Relaxed structures: CaLi4P2

In CaLi4P2, every Ca atom was replaced by Mg, Sr, Ba or Pb. Each began in the structure of CaLi4P2, and the atoms and the lattice relaxed within its symmetry.

CaLi4P2 (Cmmm), relaxed in r2SCAN+D3(BJ) (VASP) (doubtful):
{"group": "Cmmm", "cell": {"a": 4.016, "b": 14.992, "c": 4.026}, "sites": [["Ca", "2a", 0, 0, 0], ["Li", "4i", 0, 0.3327, 0], ["Li", "4j", 0, 0.1706, 0.5], ["P", "4j", 0, 0.4232, 0.5]]}

CaLi4P2 (Cmmm), relaxed in rev-vdW-DF2 (Quantum ESPRESSO):
{"group": "Cmmm", "cell": {"a": 4.044, "b": 15.198, "c": 4.051}, "sites": [["Ca", "2a", 0, 0, 0], ["Li", "4i", 0, 0.3321, 0], ["Li", "4j", 0, 0.1698, 0.5], ["P", "4j", 0, 0.4233, 0.5]]}

CaLi4P2 (Cmmm), relaxed in LDA (SIESTA):
{"group": "Cmmm", "cell": {"a": 3.976, "b": 14.764, "c": 3.987}, "sites": [["Ca", "2a", 0, 0, 0], ["Li", "4i", 0, 0.3298, 0], ["Li", "4j", 0, 0.1732, 0.5], ["P", "4j", 0, 0.4225, 0.5]]}

MgLi4P2 (Cmmm), unstable to distortion according to a learned potential, relaxed in rev-vdW-DF2 (Quantum ESPRESSO):
{"group": "Cmmm", "cell": {"a": 3.902, "b": 15.233, "c": 3.917}, "sites": [["Li", "4i", 0, 0.3344, 0], ["Li", "4j", 0, 0.1675, 0.5], ["Mg", "2a", 0, 0, 0], ["P", "4j", 0, 0.4254, 0.5]]}

MgLi4P2 (Cmmm), unstable to distortion according to a learned potential, relaxed in LDA (SIESTA):
{"group": "Cmmm", "cell": {"a": 3.847, "b": 14.819, "c": 3.87}, "sites": [["Li", "4i", 0, 0.3322, 0], ["Li", "4j", 0, 0.1709, 0.5], ["Mg", "2a", 0, 0, 0], ["P", "4j", 0, 0.4243, 0.5]]}

SrLi4P2 (Cmmm), relaxed in rev-vdW-DF2 (Quantum ESPRESSO):
{"group": "Cmmm", "cell": {"a": 4.195, "b": 15.059, "c": 4.199}, "sites": [["Li", "4i", 0, 0.3309, 0], ["Li", "4j", 0, 0.1716, 0.5], ["P", "4j", 0, 0.4203, 0.5], ["Sr", "2a", 0, 0, 0]]}

SrLi4P2 (Cmmm), relaxed in LDA (SIESTA):
{"group": "Cmmm", "cell": {"a": 4.146, "b": 14.471, "c": 4.151}, "sites": [["Li", "4i", 0, 0.3284, 0], ["Li", "4j", 0, 0.1765, 0.5], ["P", "4j", 0, 0.4183, 0.5], ["Sr", "2a", 0, 0, 0]]}

BaLi4P2 (Cmmm), relaxed in rev-vdW-DF2 (Quantum ESPRESSO):
{"group": "Cmmm", "cell": {"a": 4.308, "b": 15.569, "c": 4.32}, "sites": [["Ba", "2a", 0, 0, 0], ["Li", "4i", 0, 0.3236, 0], ["Li", "4j", 0, 0.1985, 0.5], ["P", "4j", 0, 0.3759, 0.5]]}

BaLi4P2 (Cmmm), relaxed in LDA (SIESTA):
{"group": "Cmmm", "cell": {"a": 4.251, "b": 14.994, "c": 4.258}, "sites": [["Ba", "2a", 0, 0, 0], ["Li", "4i", 0, 0.32, 0], ["Li", "4j", 0, 0.1974, 0.5], ["P", "4j", 0, 0.3797, 0.5]]}

PbLi4P2 (Cmmm), unstable to distortion according to a learned potential, relaxed in rev-vdW-DF2 (Quantum ESPRESSO):
{"group": "Cmmm", "cell": {"a": 4.876, "b": 10.769, "c": 4.843}, "sites": [["Li", "4i", 0, 0.3397, 0], ["Li", "4j", 0, 0.167, 0.5], ["P", "4j", 0, 0.3983, 0.5], ["Pb", "2a", 0, 0, 0]]}

PbLi4P2 (Cmmm), unstable to distortion according to a learned potential, relaxed in LDA (SIESTA):
{"group": "Cmmm", "cell": {"a": 4.779, "b": 10.576, "c": 4.753}, "sites": [["Li", "4i", 0, 0.3355, 0], ["Li", "4j", 0, 0.1666, 0.5], ["P", "4j", 0, 0.3978, 0.5], ["Pb", "2a", 0, 0, 0]]}

PbLi4P2 (Cmmm), held on the lattice of CaLi4P2, relaxed in r2SCAN+D3(BJ) (VASP):
{"group": "Cmmm", "cell": {"a": 4.015, "b": 15.01, "c": 4.024}, "sites": [["Li", "4i", 0, 0.3349, 0], ["Li", "4j", 0, 0.1668, 0.5], ["P", "4j", 0, 0.424, 0.5], ["Pb", "2a", 0, 0, 0]]}

PbLi4P2 (Cmmm), held on the lattice of CaLi4P2, relaxed in rev-vdW-DF2 (Quantum ESPRESSO):
{"group": "Cmmm", "cell": {"a": 4.043, "b": 15.201, "c": 4.051}, "sites": [["Li", "4i", 0, 0.3348, 0], ["Li", "4j", 0, 0.1681, 0.5], ["P", "4j", 0, 0.4233, 0.5], ["Pb", "2a", 0, 0, 0]]}

PbLi4P2 (Cmmm), held on the lattice of CaLi4P2, relaxed in LDA (SIESTA):
{"group": "Cmmm", "cell": {"a": 3.974, "b": 14.761, "c": 3.989}, "sites": [["Li", "4i", 0, 0.3324, 0], ["Li", "4j", 0, 0.1724, 0.5], ["P", "4j", 0, 0.4219, 0.5], ["Pb", "2a", 0, 0, 0]]}
